Relaxed structures from a DFT study of interstitial O in amorphous In-Ga-Zn oxide (In:Ga:Zn = 2:1:1)

They can include metastable forms and reference structures, such as a clean host or a free molecule. Learned potentials proposed many of the starting structures, and made any amorphous part.

A periodic cell (Ga18In36O100Zn18, charge -1, net moment 1 μB), relaxed in HSE06:
172
Lattice="13.1901 0 0 0 13.1901 0 0 0 13.1901" pbc="T T T"
O 12.996 12.996 0.014
O 1.976 1.385 0.106
O 4.359 6.53 0.19
In 7.012 2.114 0.266
O 1.297 10.379 0.32
O 10.782 1.688 0.441
O 2.786 4.303 0.433
O 10.062 11.534 0.366
Ga 9.19 4.807 0.581
In 9.832 9.596 0.621
O 11.026 4.907 0.729
In 5.783 11.56 0.651
Zn 4.701 4.49 0.754
Zn 7.148 7.328 0.983
O 4.797 2.266 1.06
O 0.058 3.252 1.135
O 11.842 8.9 1.066
O 4.264 10.134 1.087
Ga 1.888 2.935 1.164
O 8.49 3.271 1.429
O 2.049 7.184 1.455
In 3.948 8.148 1.543
Zn 12.277 1.568 1.621
In 0.589 11.928 1.637
O 8.239 5.855 1.874
O 8.577 8.569 1.871
O 7.172 0.941 2.072
Zn 9.66 1.851 2.111
O 7.209 11.236 2.149
O 4.522 12.855 2.062
Ga 5.379 1.238 2.455
O 5.893 7.872 2.503
In 11.977 4.526 2.557
O 5.286 4.697 2.679
O 2.42 2.48 2.849
O 9.779 0.034 2.87
O 13.146 0.42 2.886
Ga 12.145 9.189 2.908
Zn 6.996 9.475 2.908
O 12.359 10.993 2.891
O 2.032 11.357 2.943
Ga 8.039 12.7 2.895
O 11.149 2.721 3.109
In 7.318 4.234 3.069
In 9.406 7.097 3.157
Ga 3.595 12.102 3.439
In 1.682 6.737 3.453
O 0.543 4.946 3.569
O 3.338 8.172 3.594
O 10.99 5.944 3.7
O 0.089 8.063 3.781
In 3.791 3.618 3.881
In 5.043 6.563 3.945
Zn 1.356 1.311 3.997
O 5.356 2.152 3.995
O 10.63 8.694 3.951
In 11.487 12.654 3.993
O 4.704 10.836 4.206
O 8.264 2.89 4.344
O 3.256 5.574 4.365
O 2.757 0.017 4.737
O 6.736 5.546 4.723
Zn 1.259 11.515 4.72
O 7.536 12.879 4.693
Zn 10.181 2.748 4.847
O 7.392 9.812 4.795
O 8.287 6.987 4.889
Ga 3.78 9.373 4.924
Zn 9.388 9.712 5.084
In 11.951 7.184 5.194
O 10.375 11.31 5.325
In 6.801 1.801 5.44
O 10.72 0.916 5.492
In 0.42 4.23 5.525
O 0.771 2.213 5.6
O 4.989 8.033 5.624
O 2.246 10.111 5.617
In 6.133 11.445 5.621
O 12.956 12.253 5.581
O 3.45 2.981 5.843
O 11.618 3.622 6.035
In 7.173 8.202 6.13
O 0.447 6.2 6.155
In 9.193 12.822 6.207
O 5.376 0.23 6.375
Zn 12.351 1.484 6.425
Zn 7.367 5.112 6.548
In 3.356 0.933 6.571
O 10.746 6.448 6.734
O 12.194 8.779 6.755
In 11.98 10.878 6.802
O 6.277 3.422 6.879
O 8.95 4.119 7.009
O 8.954 9.061 6.96
O 4.796 10.436 7.05
O 7.979 1.129 7.071
Ga 4.466 3.663 7.214
Ga 10.668 4.704 7.19
O 7.581 11.578 7.193
O 6.59 6.775 7.496
In 4.338 7.241 7.467
Zn 0.615 7.672 7.457
In 2.484 10.584 7.579
Zn 10.364 7.946 7.789
O 2.454 8.268 7.77
O 3.974 5.27 7.948
O 10.406 11.961 7.965
O 2.531 12.735 7.959
In 6.495 13.136 8.138
O 4.024 2.18 8.237
O 12.672 1.162 8.287
O 0.265 10.939 8.346
In 8.134 2.745 8.406
In 8.808 10.462 8.579
Zn 0.64 12.922 8.746
O 11.318 4.452 8.915
O 9.923 1.759 8.992
In 5.296 10.133 9.063
Zn 7.127 7.302 9.337
O 4.678 8.192 9.28
O 10.625 9.329 9.291
Ga 10.015 13.18 9.326
O 9.087 7.025 9.469
O 0.418 7.915 9.521
O 6.607 1.453 9.584
In 11.843 2.525 9.579
O 7.249 9.381 9.563
O 3.081 10.447 9.572
O 8.083 4.263 9.728
Zn 12.616 9.73 9.659
O 5.437 12.128 9.665
O 8.446 12.281 9.72
Ga 4.879 2.162 9.851
Zn 4.187 5.333 9.898
In 2.586 8.354 10
In 3.258 12.464 10.193
In 9.87 5.155 10.351
O 5.085 3.799 10.523
O 5.913 6.419 10.63
Ga 10.07 8.117 10.613
O 1.226 12.899 10.611
O 3.801 1.16 10.888
O 3.079 6.497 10.918
O 10.893 0.23 10.961
O 11.249 6.765 11.019
Ga 13.055 6.81 10.951
In 7.076 12.922 11.163
O 13.11 2.311 11.283
O 10.654 3.314 11.32
In 6.86 4.705 11.291
Zn 7.39 9.413 11.6
O 12.285 10.128 11.569
O 0.442 5.255 11.733
Ga 4.883 7.456 11.839
Ga 0.789 0.853 11.947
O 3.565 8.908 11.857
O 8.284 1.367 11.973
Ga 10.065 1.65 11.985
O 9.237 8.903 11.979
O 8.722 5.423 12.144
O 0.808 7.833 12.17
O 6.898 11.13 12.184
In 11.498 11.929 12.255
O 3.582 12 12.308
In 12.319 3.864 12.534
O 6.375 8.206 12.687
O 5.948 0.328 12.819
In 2.151 6.13 12.835
In 3.93 0.85 12.934
Ga 3.056 10.362 12.882
Ga 13.167 9.216 12.954
O 6.4 4.056 13.133

A periodic cell (Ga18In36O100Zn18, charge -2), relaxed in r2SCAN:
172
Lattice="13.1901 0 0 0 13.1901 0 0 0 13.1901" pbc="T T T"
O 6.41 4.123 0.005
O 12.944 13.001 0.008
O 1.958 1.323 0.167
O 4.322 6.522 0.21
O 1.398 10.428 0.241
In 7.02 2.158 0.319
O 10.102 11.606 0.445
O 10.762 1.727 0.463
O 2.8 4.265 0.457
Ga 9.177 4.803 0.61
O 11.018 4.913 0.731
In 5.767 11.588 0.674
Zn 4.708 4.504 0.83
O 12.015 9.047 0.866
In 9.813 9.678 0.867
Zn 6.998 7.254 0.972
O 4.806 2.308 1.105
O 0.045 3.225 1.127
O 4.302 10.088 1.096
Ga 1.872 2.916 1.197
O 8.494 3.285 1.494
O 1.929 7.128 1.489
Zn 12.264 1.533 1.599
In 3.822 8.124 1.588
In 0.701 11.987 1.568
O 8.29 8.548 1.729
O 8.228 5.869 1.893
O 7.173 0.961 2.131
Zn 9.649 1.852 2.142
O 4.529 12.861 2.087
O 7.205 11.23 2.166
Ga 5.369 1.251 2.493
O 5.767 7.838 2.51
In 11.968 4.502 2.56
Ga 12.256 9.225 2.703
O 5.344 4.696 2.792
O 9.764 0.029 2.872
O 13.149 0.425 2.868
O 2.419 2.436 2.866
Zn 6.869 9.458 2.885
O 2.111 11.365 2.888
Ga 8.021 12.685 2.919
In 9.445 7.245 2.971
O 10.435 9.208 2.998
O 12.654 10.995 3.03
O 11.142 2.694 3.139
In 7.396 4.348 3.202
O 0.576 4.831 3.534
Ga 3.611 12.133 3.51
O 10.974 6.004 3.594
In 1.568 6.72 3.576
O 3.174 8.184 3.615
O 13.091 8.036 3.78
In 3.755 3.611 3.913
Zn 1.351 1.264 4.014
In 5.047 6.551 4.015
In 11.475 12.628 3.953
O 5.282 2.11 4.061
O 4.696 10.805 4.215
O 8.264 2.912 4.423
O 3.245 5.572 4.4
Zn 1.049 11.297 4.533
O 2.771 0.059 4.742
O 7.524 12.828 4.718
O 6.978 5.926 4.781
O 7.36 9.706 4.768
Zn 9.429 9.66 4.823
Zn 10.203 2.711 4.892
Ga 3.718 9.359 4.913
O 9.354 7.713 4.967
In 11.746 7.15 5.236
O 10.358 11.234 5.272
In 6.781 1.744 5.443
O 10.704 0.864 5.506
In 0.391 4.174 5.518
O 0.719 2.136 5.62
O 4.967 8.065 5.594
O 2.178 10.13 5.579
O 12.946 12.302 5.588
In 6.138 11.308 5.665
O 3.334 3.006 5.879
In 7.457 7.92 5.935
O 11.566 3.698 5.984
O 0.47 6.236 5.958
In 9.169 12.756 6.218
O 5.35 0.199 6.372
Zn 12.44 1.146 6.398
In 3.331 0.925 6.584
Zn 7.299 5.062 6.574
O 12.199 8.788 6.637
O 6.22 3.43 6.814
In 11.946 10.855 6.771
O 10.918 6.422 7.011
O 7.968 1.117 7.083
O 8.927 4.14 7.053
O 8.844 9.034 7.142
O 4.724 10.458 7.112
Ga 4.417 3.674 7.206
O 7.552 11.569 7.232
Ga 10.667 4.658 7.259
Zn 0.609 7.679 7.328
In 4.378 7.282 7.433
O 6.635 6.771 7.484
In 2.474 10.585 7.558
O 2.435 8.273 7.73
O 3.982 5.295 7.935
Zn 10.193 7.889 7.896
O 10.397 11.936 7.947
O 2.52 12.742 8.003
In 6.448 13.131 8.14
O 4.035 2.182 8.246
O 12.631 1.035 8.308
O 0.267 10.905 8.293
In 8.137 2.719 8.436
In 8.755 10.437 8.653
Zn 0.631 12.837 8.798
O 9.929 1.736 8.98
O 11.351 4.396 8.965
In 5.263 10.115 9.129
Zn 7.115 7.35 9.334
O 4.646 8.162 9.283
O 10.621 9.306 9.34
Ga 10.042 13.156 9.316
O 0.368 7.84 9.403
Zn 12.599 9.661 9.548
O 6.602 1.454 9.599
In 11.856 2.459 9.592
O 9.065 7.041 9.586
O 3.04 10.438 9.591
O 7.201 9.382 9.694
O 5.432 12.135 9.708
O 8.093 4.246 9.754
O 8.47 12.277 9.758
Ga 4.873 2.17 9.872
Zn 4.234 5.348 9.867
In 2.532 8.328 9.996
In 3.266 12.467 10.202
In 9.886 5.152 10.381
O 5.08 3.799 10.565
O 5.909 6.397 10.593
Ga 10.079 8.146 10.727
O 1.23 12.859 10.653
O 3.761 1.191 10.905
O 3.104 6.469 10.922
Ga 13.062 6.799 10.895
O 10.911 0.228 10.964
O 11.259 6.764 11.078
In 7.08 12.933 11.186
O 13.149 2.312 11.285
O 10.652 3.285 11.326
In 6.865 4.716 11.316
O 12.412 10.196 11.417
Zn 7.447 9.407 11.717
O 0.434 5.271 11.751
Ga 4.855 7.428 11.813
O 3.615 8.915 11.81
Ga 0.78 0.835 11.966
O 8.276 1.398 11.989
Ga 10.063 1.627 12.002
O 0.941 7.887 11.984
O 9.33 9.021 12.092
O 8.729 5.425 12.169
O 6.919 11.144 12.23
In 11.475 11.852 12.226
O 3.694 12.013 12.323
In 12.304 3.861 12.535
O 6.362 8.14 12.633
O 5.962 0.382 12.844
In 2.148 6.1 12.844
Ga 0.11 9.284 12.779
Ga 3.158 10.358 12.85
In 3.94 0.888 12.955

A periodic cell (Ga18In36O100Zn18, charge -2), relaxed in HSE06:
172
Lattice="13.1901 0 0 0 13.1901 0 0 0 13.1901" pbc="T T T"
O 1.978 1.362 0.128
O 4.33 6.535 0.196
In 7.022 2.145 0.306
O 1.401 10.421 0.26
O 10.758 1.665 0.47
O 2.8 4.286 0.452
O 10.161 11.542 0.489
Ga 9.176 4.799 0.612
O 11.017 4.899 0.727
In 5.774 11.593 0.688
Zn 4.713 4.495 0.822
O 12.036 8.998 0.89
In 9.867 9.62 0.871
Zn 7.016 7.275 0.977
O 4.801 2.288 1.097
O 0.048 3.241 1.121
O 4.311 10.087 1.071
Ga 1.877 2.93 1.179
O 8.479 3.285 1.481
O 1.958 7.138 1.455
Zn 12.255 1.577 1.64
In 3.847 8.129 1.569
In 0.683 11.978 1.58
O 8.316 8.546 1.745
O 8.246 5.862 1.908
O 7.182 0.957 2.118
Zn 9.635 1.84 2.126
O 4.544 12.855 2.103
O 7.19 11.241 2.183
Ga 5.382 1.246 2.483
O 5.772 7.836 2.511
In 11.953 4.53 2.557
Ga 12.27 9.193 2.725
O 5.353 4.68 2.782
O 9.762 0.022 2.893
O 13.128 0.412 2.872
O 2.402 2.468 2.858
Zn 6.893 9.46 2.894
O 2.104 11.408 2.898
Ga 8.018 12.687 2.931
In 9.439 7.238 3
O 10.458 9.167 3.025
O 12.657 10.969 3.035
O 11.125 2.723 3.114
In 7.391 4.347 3.199
O 0.535 4.874 3.55
In 1.593 6.712 3.499
Ga 3.609 12.152 3.525
O 10.989 6.034 3.606
O 3.179 8.193 3.58
O 13.133 8.015 3.79
In 3.765 3.596 3.908
Zn 1.352 1.273 4.008
O 5.297 2.105 4.05
In 5.047 6.544 4
In 11.468 12.604 3.958
O 4.68 10.824 4.241
O 3.246 5.567 4.33
O 8.253 2.925 4.422
Zn 1.033 11.258 4.53
O 2.792 0.097 4.746
O 7.522 12.836 4.727
O 6.945 5.913 4.776
O 7.333 9.711 4.787
Zn 10.202 2.7 4.877
Ga 3.711 9.355 4.888
Zn 9.421 9.642 4.867
O 9.283 7.703 4.971
In 11.798 7.131 5.253
O 10.348 11.229 5.288
O 10.704 0.854 5.499
In 6.779 1.76 5.452
In 0.349 4.184 5.516
O 0.681 2.166 5.587
O 4.929 8.049 5.585
O 2.192 10.131 5.587
O 12.931 12.276 5.582
In 6.136 11.318 5.673
O 3.341 2.999 5.865
In 7.425 7.928 5.935
O 11.53 3.716 5.976
O 0.437 6.196 6.044
In 9.168 12.763 6.215
O 5.369 0.208 6.389
Zn 12.438 1.149 6.395
In 3.361 0.924 6.585
Zn 7.275 5.059 6.57
O 12.212 8.794 6.617
O 6.192 3.434 6.792
In 11.942 10.851 6.78
O 10.88 6.43 6.989
O 7.977 1.129 7.08
O 8.9 4.15 7.087
O 8.821 9.038 7.144
O 4.745 10.466 7.124
Ga 4.399 3.683 7.196
O 7.563 11.583 7.227
Ga 10.641 4.67 7.256
In 4.369 7.295 7.433
Zn 0.608 7.676 7.362
O 6.621 6.787 7.475
In 2.496 10.592 7.555
O 2.44 8.285 7.745
O 3.977 5.311 7.916
Zn 10.15 7.874 7.904
O 10.39 11.936 7.953
O 2.536 12.739 7.986
In 6.471 13.131 8.143
O 4.019 2.196 8.239
O 12.651 1.064 8.304
O 0.255 10.913 8.296
In 8.163 2.708 8.452
In 8.75 10.44 8.644
Zn 0.644 12.85 8.784
O 9.936 1.718 9.007
O 11.317 4.383 8.963
In 5.273 10.124 9.125
Zn 7.102 7.367 9.329
O 4.658 8.176 9.271
O 10.607 9.3 9.345
Ga 10.033 13.138 9.335
O 0.382 7.86 9.43
O 6.606 1.456 9.581
In 11.854 2.463 9.588
O 9.054 7.03 9.594
Zn 12.591 9.678 9.571
O 3.055 10.449 9.58
O 7.204 9.399 9.696
O 5.445 12.137 9.702
Ga 4.882 2.178 9.849
O 8.108 4.208 9.788
O 8.458 12.269 9.76
Zn 4.222 5.357 9.855
In 2.549 8.339 9.986
In 3.278 12.471 10.195
In 9.878 5.142 10.395
O 5.088 3.81 10.52
O 5.903 6.403 10.593
O 1.258 12.893 10.631
Ga 10.072 8.134 10.725
O 3.804 1.181 10.891
O 3.095 6.484 10.908
Ga 13.064 6.807 10.905
O 10.893 0.199 10.983
O 11.26 6.756 11.055
In 7.074 12.925 11.189
O 13.133 2.307 11.28
O 10.661 3.281 11.345
In 6.856 4.724 11.303
O 12.409 10.203 11.448
O 0.436 5.273 11.748
Zn 7.461 9.424 11.729
Ga 4.863 7.443 11.81
O 3.61 8.921 11.801
Ga 0.79 0.841 11.957
O 8.28 1.375 11.996
Ga 10.066 1.621 12.006
O 0.928 7.878 12.006
O 9.338 8.993 12.107
O 8.72 5.415 12.175
O 6.919 11.156 12.246
In 11.486 11.863 12.257
O 3.671 12.021 12.313
In 12.319 3.865 12.529
O 6.373 8.143 12.626
O 5.961 0.373 12.846
In 2.16 6.108 12.823
Ga 0.114 9.28 12.796
Ga 3.153 10.367 12.844
In 3.946 0.887 12.936
O 6.392 4.083 13.152
O 12.988 12.98 13.184
